Relaxed structures from a DFT study of these cases:
- the reaction Mo(PhEt)2 → Mo(PhEt)* + PhEt* (Mo(PhEt)2 = bis(ethylbenzene)molybdenum) on bare Mo(110)
- the reaction Mo(PhEt)2 → C16H19Mo* + H* (by C-H scission; Mo(PhEt)2 = bis(ethylbenzene)molybdenum) on bare Mo(110)
- bis(ethylbenzene)molybdenum adsorbed on bare Mo(110)

They can include metastable forms and reference structures, such as a clean host or a free molecule. Learned potentials proposed many of the starting structures, and made any amorphous part.

A slab (C16H20Mo65), relaxed in r2SCAN+rVV10 with the first 32 atoms held:
101
Lattice="10.8912 0 0 -3.6304 10.2683 0 0 0 30" pbc="T T F"
Mo 0.908 1.284 6
Mo 3.63 1.284 6
Mo 6.353 1.284 6
Mo 9.076 1.284 6
Mo 0 3.851 6
Mo 2.723 3.851 6
Mo 5.446 3.851 6
Mo 8.168 3.851 6
Mo -0.908 6.418 6
Mo 1.815 6.418 6
Mo 4.538 6.418 6
Mo 7.261 6.418 6
Mo -1.815 8.985 6
Mo 0.908 8.985 6
Mo 3.63 8.985 6
Mo 6.353 8.985 6
Mo 0 0 8.223
Mo 2.723 0 8.223
Mo 5.446 0 8.223
Mo 8.168 0 8.223
Mo -0.908 2.567 8.223
Mo 1.815 2.567 8.223
Mo 4.538 2.567 8.223
Mo 7.261 2.567 8.223
Mo -1.815 5.134 8.223
Mo 0.908 5.134 8.223
Mo 3.63 5.134 8.223
Mo 6.353 5.134 8.223
Mo -2.723 7.701 8.223
Mo 0 7.701 8.223
Mo 2.723 7.701 8.223
Mo 5.446 7.701 8.223
Mo 0.91 1.284 10.447
Mo 3.628 1.273 10.441
Mo 0.003 3.851 10.443
Mo 1.813 6.42 10.443
Mo 7.269 6.422 10.441
Mo 3.629 8.986 10.443
Mo 6.354 8.982 10.447
Mo 6.342 1.291 10.464
Mo 9.066 1.288 10.453
Mo 2.733 3.844 10.457
Mo 5.454 3.845 10.46
Mo 8.164 3.857 10.459
Mo -0.904 6.413 10.465
Mo 4.547 6.411 10.453
Mo -1.818 8.984 10.465
Mo 0.91 8.985 10.46
Mo -0.883 2.559 12.575
Mo 1.807 2.559 12.573
Mo -1.793 5.134 12.584
Mo 0.915 5.126 12.598
Mo 6.359 5.105 12.65
Mo 3.56 5.178 12.596
Mo -2.725 7.712 12.58
Mo 0.001 7.696 12.594
Mo 2.727 7.686 12.585
Mo 5.44 7.72 12.565
Mo 4.56 10.246 12.573
Mo -3.623 10.265 12.599
Mo -0.923 10.264 12.576
Mo 1.823 10.264 12.586
Mo 7.339 2.532 12.7
Mo 4.537 2.588 12.667
C 4.795 4.285 14.51
H 1.771 10.207 14.722
C 7.268 4.109 14.822
H 3.9 4.903 14.761
C 4.655 2.861 14.946
C 6.077 4.952 14.871
H 6.146 6.027 15.02
C 7.134 2.664 15.052
H 8.23 4.555 15.075
C 5.828 2.047 15.191
H 3.678 2.49 15.242
H 8.012 2.122 15.376
C 5.665 0.605 15.587
H 4.095 10.192 15.606
H 4.767 0.53 16.209
C 3.23 10.241 16.275
H 2.994 9.215 16.563
Mo 5.844 3.73 16.686
H 7.142 0.537 17.167
H 2.39 3.371 17.519
H 3.004 1.785 17.958
H 3.719 5.446 17.959
H 6.018 6.412 18.131
C 4.564 4.801 18.168
C 2.96 2.83 18.281
C 4.35 3.392 18.345
C 5.869 5.35 18.299
C 6.985 4.517 18.491
H 7.983 4.935 18.523
C 5.465 2.573 18.619
C 6.787 3.104 18.6
H 5.319 1.501 18.709
H 7.637 2.449 18.741
H 1.228 2.526 19.558
C 2.241 2.925 19.628
H 2.176 3.963 19.96
H 2.778 2.364 20.395

A slab (C16H20Mo65), relaxed in r2SCAN+rVV10 with the first 32 atoms held:
101
Lattice="10.8912 0 0 -3.6304 10.2683 0 0 0 30" pbc="T T F"
Mo 0.908 1.284 6
Mo 3.63 1.284 6
Mo 6.353 1.284 6
Mo 9.076 1.284 6
Mo 0 3.851 6
Mo 2.723 3.851 6
Mo 5.446 3.851 6
Mo 8.168 3.851 6
Mo -0.908 6.418 6
Mo 1.815 6.418 6
Mo 4.538 6.418 6
Mo 7.261 6.418 6
Mo -1.815 8.985 6
Mo 0.908 8.985 6
Mo 3.63 8.985 6
Mo 6.353 8.985 6
Mo 0 0 8.223
Mo 2.723 0 8.223
Mo 5.446 0 8.223
Mo 8.168 0 8.223
Mo -0.908 2.567 8.223
Mo 1.815 2.567 8.223
Mo 4.538 2.567 8.223
Mo 7.261 2.567 8.223
Mo -1.815 5.134 8.223
Mo 0.908 5.134 8.223
Mo 3.63 5.134 8.223
Mo 6.353 5.134 8.223
Mo -2.723 7.701 8.223
Mo 0 7.701 8.223
Mo 2.723 7.701 8.223
Mo 5.446 7.701 8.223
Mo 0.919 1.306 10.412
Mo 6.37 1.271 10.445
Mo 8.174 3.842 10.442
Mo -0.928 6.427 10.441
Mo 4.545 6.428 10.416
Mo 7.268 6.402 10.446
Mo 0.899 8.988 10.442
Mo 3.616 8.984 10.446
Mo 6.346 8.971 10.434
Mo 3.613 1.29 10.489
Mo 9.09 1.278 10.46
Mo 0.009 3.839 10.485
Mo 5.453 3.846 10.459
Mo 2.728 3.858 10.456
Mo 1.81 6.425 10.456
Mo -1.827 8.997 10.461
Mo 5.395 7.635 12.494
Mo 0.013 0.018 12.607
Mo 2.717 0 12.646
Mo 4.628 2.446 12.635
Mo 7.282 2.539 12.588
Mo -0.901 2.576 12.634
Mo 3.647 5.15 12.551
Mo 6.366 5.079 12.589
Mo 9.033 5.128 12.599
Mo 0.768 5.195 12.621
Mo -0.04 7.724 12.583
Mo 2.67 7.694 12.589
Mo 1.818 10.226 12.589
Mo 8.128 7.683 12.669
Mo 4.544 10.226 12.662
Mo 1.903 2.71 12.829
H 6.969 7.811 14.296
H 5.104 9.214 14.291
C 2.869 3.979 14.399
C 7.305 8.977 14.441
H 3.555 4.9 14.539
C 6.103 9.857 14.521
H 1.118 5.207 14.624
H 4.528 2.613 14.696
C 3.403 2.672 14.696
C 1.447 4.125 14.651
Mo 0.794 1.167 14.929
H 7.987 1.667 14.921
H -1.608 8.709 15.349
C -2.549 9.24 15.45
C 9.597 0.488 15.678
H -1.141 4.147 15.721
C 2.784 1.91 15.79
C 0.861 3.414 15.8
H 3.339 9.794 15.775
C 8.314 1.239 15.886
H 3.388 1.161 16.292
H 0.258 6.126 16.345
C 7.195 0.36 16.445
C 1.71 2.525 16.488
C -0.34 4.029 16.463
H 6.278 0.942 16.558
H 8.489 2.088 16.551
C -2.852 9.888 16.664
C 10.485 0.365 16.77
C -0.04 5.391 17.097
H -0.715 3.345 17.229
H 3.84 10.22 17.421
H 1.45 2.204 17.49
H -2.122 9.913 17.465
H -0.927 5.781 17.599
H 10.283 0.933 17.672
H 0.766 5.312 17.831

A slab (C16H20Mo65), relaxed in r2SCAN+rVV10 with the first 32 atoms held:
101
Lattice="10.8912 0 0 -3.6304 10.2683 0 0 0 30" pbc="T T F"
Mo 0.908 1.284 6
Mo 3.63 1.284 6
Mo 6.353 1.284 6
Mo 9.076 1.284 6
Mo 0 3.851 6
Mo 2.723 3.851 6
Mo 5.446 3.851 6
Mo 8.168 3.851 6
Mo -0.908 6.418 6
Mo 1.815 6.418 6
Mo 4.538 6.418 6
Mo 7.261 6.418 6
Mo -1.815 8.985 6
Mo 0.908 8.985 6
Mo 3.63 8.985 6
Mo 6.353 8.985 6
Mo 0 0 8.223
Mo 2.723 0 8.223
Mo 5.446 0 8.223
Mo 8.168 0 8.223
Mo -0.908 2.567 8.223
Mo 1.815 2.567 8.223
Mo 4.538 2.567 8.223
Mo 7.261 2.567 8.223
Mo -1.815 5.134 8.223
Mo 0.908 5.134 8.223
Mo 3.63 5.134 8.223
Mo 6.353 5.134 8.223
Mo -2.723 7.701 8.223
Mo 0 7.701 8.223
Mo 2.723 7.701 8.223
Mo 5.446 7.701 8.223
Mo 0.903 1.277 10.445
Mo 9.082 1.283 10.45
Mo 8.17 3.852 10.445
Mo -0.904 6.414 10.449
Mo 4.544 6.425 10.443
Mo 0.907 8.983 10.444
Mo 3.632 8.979 10.449
Mo 3.618 1.286 10.453
Mo 6.345 1.289 10.451
Mo 0.013 3.843 10.456
Mo 2.725 3.848 10.47
Mo 5.439 3.861 10.451
Mo 1.825 6.41 10.453
Mo 7.261 6.414 10.461
Mo -1.812 8.986 10.462
Mo 6.355 8.984 10.467
Mo 8.171 0 12.607
Mo 9.972 2.546 12.571
Mo 7.298 2.55 12.563
Mo 3.631 5.138 12.643
Mo 6.368 5.128 12.591
Mo 9.057 5.129 12.571
Mo 0.875 5.162 12.609
Mo -2.718 7.698 12.605
Mo -0.001 7.717 12.572
Mo 2.739 7.722 12.57
Mo 5.451 7.717 12.584
Mo 1.844 10.238 12.564
Mo -0.898 10.255 12.587
Mo 7.249 10.257 12.588
Mo 4.571 2.544 12.681
Mo 1.81 2.56 12.659
H 0.354 5.689 14.541
C 4.543 4.124 14.707
C 3.112 2.051 14.77
C 4.445 2.661 14.924
H 3.031 0.997 15.038
C 1.926 2.88 15.016
H 5.497 4.574 14.991
C 3.341 4.936 14.985
H 5.333 2.051 15.072
C 2.03 4.322 15.119
H 1.009 2.385 15.308
H 3.47 5.974 15.271
C 0.844 5.182 15.441
H -0.748 3.713 15.567
H 1.205 6.057 15.99
C -0.292 4.497 16.179
H -1.077 5.222 16.401
Mo 3.402 3.435 16.705
H 0.061 4.054 17.112
H 4.853 6.558 17.667
H 3.156 6.829 18.03
H 5.931 4.329 18.103
H 5.554 1.864 18.181
C 4.719 2.537 18.347
C 4.933 3.936 18.256
C 3.829 4.843 18.4
C 4.061 6.326 18.386
H 3.259 0.933 18.456
C 3.419 2.004 18.464
C 2.311 2.901 18.585
C 2.546 4.299 18.647
H 1.307 2.51 18.697
H 1.701 4.977 18.717
H 4.612 7.938 19.736
C 4.442 6.861 19.767
H 5.354 6.383 20.129
H 3.652 6.66 20.492

A slab (C16H20Mo65), relaxed in r2SCAN+rVV10 with the first 32 atoms held:
101
Lattice="10.8912 0 0 -3.6304 10.2683 0 0 0 30" pbc="T T F"
Mo 0.908 1.284 6
Mo 3.63 1.284 6
Mo 6.353 1.284 6
Mo 9.076 1.284 6
Mo 0 3.851 6
Mo 2.723 3.851 6
Mo 5.446 3.851 6
Mo 8.168 3.851 6
Mo -0.908 6.418 6
Mo 1.815 6.418 6
Mo 4.538 6.418 6
Mo 7.261 6.418 6
Mo -1.815 8.985 6
Mo 0.908 8.985 6
Mo 3.63 8.985 6
Mo 6.353 8.985 6
Mo 0 0 8.223
Mo 2.723 0 8.223
Mo 5.446 0 8.223
Mo 8.168 0 8.223
Mo -0.908 2.567 8.223
Mo 1.815 2.567 8.223
Mo 4.538 2.567 8.223
Mo 7.261 2.567 8.223
Mo -1.815 5.134 8.223
Mo 0.908 5.134 8.223
Mo 3.63 5.134 8.223
Mo 6.353 5.134 8.223
Mo -2.723 7.701 8.223
Mo 0 7.701 8.223
Mo 2.723 7.701 8.223
Mo 5.446 7.701 8.223
Mo 0.906 1.279 10.449
Mo 6.372 1.297 10.432
Mo 9.083 1.28 10.439
Mo 5.411 3.829 10.418
Mo 8.149 3.842 10.447
Mo 2.703 3.856 10.445
Mo 4.547 6.409 10.431
Mo 0.925 8.985 10.448
Mo 3.649 8.982 10.447
Mo 6.365 8.978 10.448
Mo 3.625 1.272 10.464
Mo -0.021 3.876 10.485
Mo -0.929 6.414 10.477
Mo 1.798 6.424 10.469
Mo 7.28 6.405 10.456
Mo -1.785 8.972 10.481
Mo 7.281 2.517 12.535
Mo -0.003 0.005 12.555
Mo 5.443 0.045 12.573
Mo 9.971 2.544 12.574
Mo 1.813 2.564 12.571
Mo 4.499 2.578 12.56
Mo 0.914 5.116 12.631
Mo 3.609 5.116 12.584
Mo 6.282 5.088 12.585
Mo 2.821 7.64 12.6
Mo 5.433 7.725 12.588
Mo -0.92 10.266 12.628
Mo 4.546 10.258 12.581
Mo -2.69 7.704 12.703
Mo 0.099 7.771 12.748
Mo 9.053 5.148 12.77
C 1.529 7.971 14.45
C 7.337 5.495 14.455
H 6.54 7.622 14.5
H 2.657 8.16 14.536
C 0.769 9.245 14.491
H 6.359 4.851 14.573
H 1.485 10.143 14.558
H 8.844 3.884 14.676
H 2.166 0.738 14.761
C 7.287 6.906 14.922
C 8.544 4.893 15.041
Mo -1.35 6.964 15.122
H 1.62 5.953 15.271
C 1.071 6.891 15.328
C -0.264 9.364 15.537
H 4.36 1.716 15.553
C 2.635 0.393 15.713
H 7.026 9.284 16.139
C 3.525 1.521 16.232
H 2.953 2.448 16.314
C 7.603 7.249 16.285
H 1.786 0.24 16.385
C 8.97 5.217 16.367
C 0.398 7.208 16.525
H 4.945 7.938 16.45
C -0.289 8.447 16.593
H -1.211 4.578 16.879
C 7 8.483 16.886
C 8.4 6.34 17.015
H 3.935 1.271 17.214
C 5.549 8.24 17.31
H 0.379 6.518 17.359
H -0.87 8.693 17.475
H 7.593 8.815 17.743
H 5.111 9.15 17.725
H -2.193 6.59 18.028
H 5.485 7.451 18.062

A slab (C16H20Mo65), relaxed in r2SCAN+rVV10 with the first 32 atoms held:
101
Lattice="10.8912 0 0 -3.6304 10.2683 0 0 0 30" pbc="T T F"
Mo 0.908 1.284 6
Mo 3.63 1.284 6
Mo 6.353 1.284 6
Mo 9.076 1.284 6
Mo 0 3.851 6
Mo 2.723 3.851 6
Mo 5.446 3.851 6
Mo 8.168 3.851 6
Mo -0.908 6.418 6
Mo 1.815 6.418 6
Mo 4.538 6.418 6
Mo 7.261 6.418 6
Mo -1.815 8.985 6
Mo 0.908 8.985 6
Mo 3.63 8.985 6
Mo 6.353 8.985 6
Mo 0 0 8.223
Mo 2.723 0 8.223
Mo 5.446 0 8.223
Mo 8.168 0 8.223
Mo -0.908 2.567 8.223
Mo 1.815 2.567 8.223
Mo 4.538 2.567 8.223
Mo 7.261 2.567 8.223
Mo -1.815 5.134 8.223
Mo 0.908 5.134 8.223
Mo 3.63 5.134 8.223
Mo 6.353 5.134 8.223
Mo -2.723 7.701 8.223
Mo 0 7.701 8.223
Mo 2.723 7.701 8.223
Mo 5.446 7.701 8.223
Mo 0.888 1.261 10.432
Mo 2.716 3.859 10.443
Mo 1.812 6.418 10.445
Mo 4.558 6.436 10.434
Mo 0.904 8.987 10.441
Mo 3.624 1.291 10.451
Mo 6.347 1.294 10.459
Mo 9.071 1.293 10.46
Mo 0.008 3.846 10.471
Mo 5.448 3.851 10.458
Mo 8.169 3.851 10.452
Mo -0.892 6.403 10.463
Mo 7.264 6.414 10.456
Mo -1.81 8.977 10.451
Mo 3.626 8.991 10.458
Mo 6.352 8.984 10.468
Mo 3.631 5.181 12.546
Mo 5.428 0.02 12.605
Mo 1.827 2.503 12.605
Mo 4.549 2.537 12.643
Mo 7.252 2.567 12.607
Mo 9.952 2.568 12.584
Mo 6.369 5.122 12.594
Mo 9.061 5.133 12.598
Mo 0.02 7.697 12.587
Mo 5.458 7.698 12.589
Mo 8.165 7.696 12.594
Mo 2.715 7.758 12.564
Mo -0.896 10.236 12.576
Mo 7.237 10.246 12.56
Mo 4.533 10.266 12.599
Mo 0.912 5.165 12.698
C 2.975 3.186 14.482
C 2.547 4.618 14.532
H 4.062 2.98 14.691
H 3.36 5.373 14.679
C 2.003 2.21 15.006
C 1.237 4.973 15.106
H 2.34 1.195 15.186
H -1.582 4.807 15.288
H 1.045 6.022 15.313
C 0.736 2.62 15.558
C 0.339 3.977 15.627
H 0.082 1.842 15.932
H 8.808 2.538 16.128
C -1.002 4.417 16.145
H 5.852 4.769 16.179
H 4.935 6.259 16.277
Mo 2.373 3.77 16.661
C 9.069 3.336 16.828
H -0.857 5.275 16.809
C 5.355 5.447 16.882
H 8.136 3.757 17.204
H 7.189 6.517 17.307
H 5.154 2.761 17.353
C 4.248 4.714 17.585
H 9.608 2.895 17.671
C 4.306 3.305 17.757
C 6.381 6.029 17.856
H 3.009 6.473 17.875
C 3.091 5.404 18.038
C 3.254 2.591 18.397
H 3.314 1.516 18.507
H 6.812 5.247 18.485
H 5.919 6.767 18.513
C 2.04 4.701 18.695
C 2.133 3.301 18.886
H 1.163 5.239 19.033
H 1.318 2.764 19.357

A slab (C16H20Mo65), relaxed in r2SCAN+rVV10 with the first 32 atoms held:
101
Lattice="10.8912 0 0 -3.6304 10.2683 0 0 0 30" pbc="T T F"
Mo 0.908 1.284 6
Mo 3.63 1.284 6
Mo 6.353 1.284 6
Mo 9.076 1.284 6
Mo 0 3.851 6
Mo 2.723 3.851 6
Mo 5.446 3.851 6
Mo 8.168 3.851 6
Mo -0.908 6.418 6
Mo 1.815 6.418 6
Mo 4.538 6.418 6
Mo 7.261 6.418 6
Mo -1.815 8.985 6
Mo 0.908 8.985 6
Mo 3.63 8.985 6
Mo 6.353 8.985 6
Mo 0 0 8.223
Mo 2.723 0 8.223
Mo 5.446 0 8.223
Mo 8.168 0 8.223
Mo -0.908 2.567 8.223
Mo 1.815 2.567 8.223
Mo 4.538 2.567 8.223
Mo 7.261 2.567 8.223
Mo -1.815 5.134 8.223
Mo 0.908 5.134 8.223
Mo 3.63 5.134 8.223
Mo 6.353 5.134 8.223
Mo -2.723 7.701 8.223
Mo 0 7.701 8.223
Mo 2.723 7.701 8.223
Mo 5.446 7.701 8.223
Mo 0.904 1.296 10.449
Mo 3.628 1.303 10.42
Mo 9.056 1.268 10.404
Mo 0.904 9.003 10.449
Mo 6.362 8.977 10.443
Mo 6.347 1.287 10.459
Mo 8.178 3.826 10.454
Mo -0.001 3.87 10.459
Mo 2.7 3.868 10.459
Mo 5.443 3.852 10.451
Mo -0.892 6.416 10.51
Mo 1.799 6.439 10.461
Mo 4.535 6.417 10.455
Mo 7.276 6.399 10.455
Mo -1.791 8.966 10.461
Mo 3.627 8.977 10.451
Mo 10.814 0.038 12.508
Mo 2.705 0.008 12.627
Mo 5.464 0.021 12.562
Mo 1.845 2.537 12.584
Mo 4.503 2.577 12.577
Mo 7.251 2.569 12.585
Mo 3.636 5.148 12.564
Mo 6.327 5.128 12.579
Mo 2.725 7.715 12.577
Mo 5.445 7.703 12.572
Mo 4.53 10.254 12.572
Mo 9.955 2.573 12.655
Mo 0.874 5.132 12.736
Mo 8.997 5.122 12.704
Mo -2.706 7.673 12.689
Mo 0.079 7.746 12.715
H 7.587 8.557 14.338
C 0.548 3.403 14.403
C -1.089 8.987 14.479
H -1.251 10.156 14.571
H 1.339 2.651 14.677
C -0.822 2.952 14.756
H 7.219 3.469 14.759
C -2.304 8.184 14.82
H 1.941 5.06 14.911
C 0.893 4.748 15.011
Mo -0.945 6.323 15.036
H 1.039 8.863 15.079
H 10.042 1.996 15.289
C 0.042 8.474 15.268
C 9.217 4.002 15.41
C 7.789 3.591 15.704
H 6.402 6.776 15.651
H 8 1.439 15.946
H 6.06 9.218 16.048
C -2.583 7.598 16.097
H 7.275 4.416 16.209
C 0.345 5.02 16.309
C 7.651 2.304 16.516
C -0.998 4.65 16.506
C 6.903 7.267 16.496
C -0.196 7.902 16.541
H 6.601 2.126 16.759
C 6.116 8.52 16.888
C -1.484 7.515 16.972
H 0.948 5.467 17.089
H 0.652 7.729 17.194
H 5.093 8.261 17.166
H 6.917 6.553 17.324
H 8.218 2.36 17.45
H -1.498 4.827 17.452
H 6.586 9.036 17.729
H -1.61 7.072 17.953

A slab (C16H20Mo65), relaxed in r2SCAN+rVV10 with the first 32 atoms held:
101
Lattice="10.8912 0 0 -3.6304 10.2683 0 0 0 30" pbc="T T F"
Mo 0.908 1.284 6
Mo 3.63 1.284 6
Mo 6.353 1.284 6
Mo 9.076 1.284 6
Mo 0 3.851 6
Mo 2.723 3.851 6
Mo 5.446 3.851 6
Mo 8.168 3.851 6
Mo -0.908 6.418 6
Mo 1.815 6.418 6
Mo 4.538 6.418 6
Mo 7.261 6.418 6
Mo -1.815 8.985 6
Mo 0.908 8.985 6
Mo 3.63 8.985 6
Mo 6.353 8.985 6
Mo 0 0 8.223
Mo 2.723 0 8.223
Mo 5.446 0 8.223
Mo 8.168 0 8.223
Mo -0.908 2.567 8.223
Mo 1.815 2.567 8.223
Mo 4.538 2.567 8.223
Mo 7.261 2.567 8.223
Mo -1.815 5.134 8.223
Mo 0.908 5.134 8.223
Mo 3.63 5.134 8.223
Mo 6.353 5.134 8.223
Mo -2.723 7.701 8.223
Mo 0 7.701 8.223
Mo 2.723 7.701 8.223
Mo 5.446 7.701 8.223
Mo 0.915 1.29 10.444
Mo 3.627 1.305 10.409
Mo 9.059 1.282 10.421
Mo 8.159 3.843 10.445
Mo 0.918 9.011 10.425
Mo 6.359 8.978 10.438
Mo 6.351 1.292 10.462
Mo -0.005 3.873 10.468
Mo 2.701 3.876 10.461
Mo 5.441 3.852 10.457
Mo -0.899 6.407 10.518
Mo 1.811 6.433 10.455
Mo 4.537 6.418 10.453
Mo 7.276 6.393 10.471
Mo -1.803 8.972 10.463
Mo 3.635 8.978 10.451
Mo 5.456 0.019 12.539
Mo 10.824 0.023 12.538
Mo 4.546 10.219 12.549
Mo 1.875 2.57 12.616
Mo 4.499 2.566 12.573
Mo 7.216 2.581 12.628
Mo 9.907 2.574 12.577
Mo 3.611 5.145 12.584
Mo 6.316 5.118 12.584
Mo 2.73 7.688 12.585
Mo 5.448 7.689 12.583
Mo 0.087 7.756 12.636
Mo -0.884 10.252 12.646
Mo 8.139 7.671 12.681
Mo 0.862 5.113 12.806
Mo 9.006 5.094 12.815
H 1.428 0.889 13.617
H 7.721 8.825 14.36
C 0.712 3.351 14.505
C -0.92 9.01 14.473
C -0.48 2.505 14.693
H 1.672 2.818 14.721
H 6.995 2.681 14.81
C 9.138 3.178 14.763
Mo -0.935 6.707 14.807
H 8.132 1.303 14.942
C -2.223 8.47 14.89
H 1.159 9.098 15.146
H -0.354 1.537 15.177
C 0.707 4.669 15.163
C 7.972 2.344 15.252
C 9.153 4.588 15.291
C 0.162 8.74 15.38
H 1.662 4.998 15.565
H 6.556 6.954 15.725
H 8.256 4.799 15.869
C -0.48 4.983 15.93
H 6.09 9.375 16.031
C -2.466 7.864 16.164
C 7.029 7.49 16.559
C -0.039 8.004 16.561
C 7.742 2.348 16.766
C 6.185 8.72 16.902
H 6.969 1.621 17.022
H -0.418 5.124 17.004
C -1.348 7.615 16.966
H 7.419 3.323 17.134
H 0.808 7.751 17.189
H 5.177 8.422 17.196
H 8.664 2.072 17.283
H 7.062 6.804 17.411
H 6.631 9.293 17.718
H -1.473 7.05 17.883

A slab (C16H20Mo65), relaxed in r2SCAN+rVV10 with the first 32 atoms held:
101
Lattice="10.8912 0 0 -3.6304 10.2683 0 0 0 30" pbc="T T F"
Mo 0.908 1.284 6
Mo 3.63 1.284 6
Mo 6.353 1.284 6
Mo 9.076 1.284 6
Mo 0 3.851 6
Mo 2.723 3.851 6
Mo 5.446 3.851 6
Mo 8.168 3.851 6
Mo -0.908 6.418 6
Mo 1.815 6.418 6
Mo 4.538 6.418 6
Mo 7.261 6.418 6
Mo -1.815 8.985 6
Mo 0.908 8.985 6
Mo 3.63 8.985 6
Mo 6.353 8.985 6
Mo 0 0 8.223
Mo 2.723 0 8.223
Mo 5.446 0 8.223
Mo 8.168 0 8.223
Mo -0.908 2.567 8.223
Mo 1.815 2.567 8.223
Mo 4.538 2.567 8.223
Mo 7.261 2.567 8.223
Mo -1.815 5.134 8.223
Mo 0.908 5.134 8.223
Mo 3.63 5.134 8.223
Mo 6.353 5.134 8.223
Mo -2.723 7.701 8.223
Mo 0 7.701 8.223
Mo 2.723 7.701 8.223
Mo 5.446 7.701 8.223
Mo 5.426 3.844 10.408
Mo 8.146 3.839 10.432
Mo 4.535 6.413 10.442
Mo 7.287 6.415 10.45
Mo 0.913 8.993 10.444
Mo 3.625 9.003 10.423
Mo 6.367 8.976 10.445
Mo 0.906 1.287 10.455
Mo 3.633 1.288 10.466
Mo 6.347 1.283 10.46
Mo 9.089 1.282 10.451
Mo -0.022 3.853 10.464
Mo 2.691 3.865 10.464
Mo -0.895 6.408 10.523
Mo 1.788 6.413 10.456
Mo -1.792 8.975 10.475
Mo 8.215 0.012 12.549
Mo 7.24 2.542 12.528
Mo 5.425 7.733 12.524
Mo 0.023 0.002 12.584
Mo 2.73 0.043 12.579
Mo 5.437 0.019 12.646
Mo -0.891 2.574 12.584
Mo 1.793 2.591 12.59
Mo 4.52 2.596 12.572
Mo 3.665 5.097 12.569
Mo 6.35 5.146 12.616
Mo 2.723 7.76 12.582
Mo 9.041 5.036 12.654
Mo -2.71 7.709 12.705
Mo 0.923 5.186 12.805
Mo -0.004 7.796 12.789
C 2.586 6.045 14.432
H 6.238 5.318 14.496
H 7.034 7.75 14.548
H 5.531 0.428 14.633
C 7.44 5.561 14.561
H 3.438 5.346 14.651
C 2.987 7.447 14.683
C 1.921 8.428 14.742
Mo -1.09 6.333 14.838
H 4.401 9.832 14.935
H 8.175 3.539 14.994
C 7.689 6.958 15.014
C 1.339 5.576 15.112
H 3.939 7.619 15.179
C 0.586 7.903 15.231
C 8.228 4.583 15.288
C 2.233 9.819 15.28
H 7.122 9.812 15.434
H -2.01 9.894 15.374
H 1.422 4.593 15.569
C 3.663 10.091 15.713
H 0.074 8.669 15.813
H 7.426 0.88 15.947
C 0.673 6.599 15.898
C -2.865 9.831 16.053
H 1.572 10 16.136
C 8.234 7.267 16.308
C 8.937 4.916 16.458
H 0.732 0.484 16.639
H 3.922 9.5 16.596
H -1.375 4.152 16.964
C -2.017 6.226 16.994
H 0.624 6.52 16.981
C -2.769 8.618 16.965
H 7.234 8.586 17.611
H -1.916 8.735 17.643
H -1.5 6.449 17.92
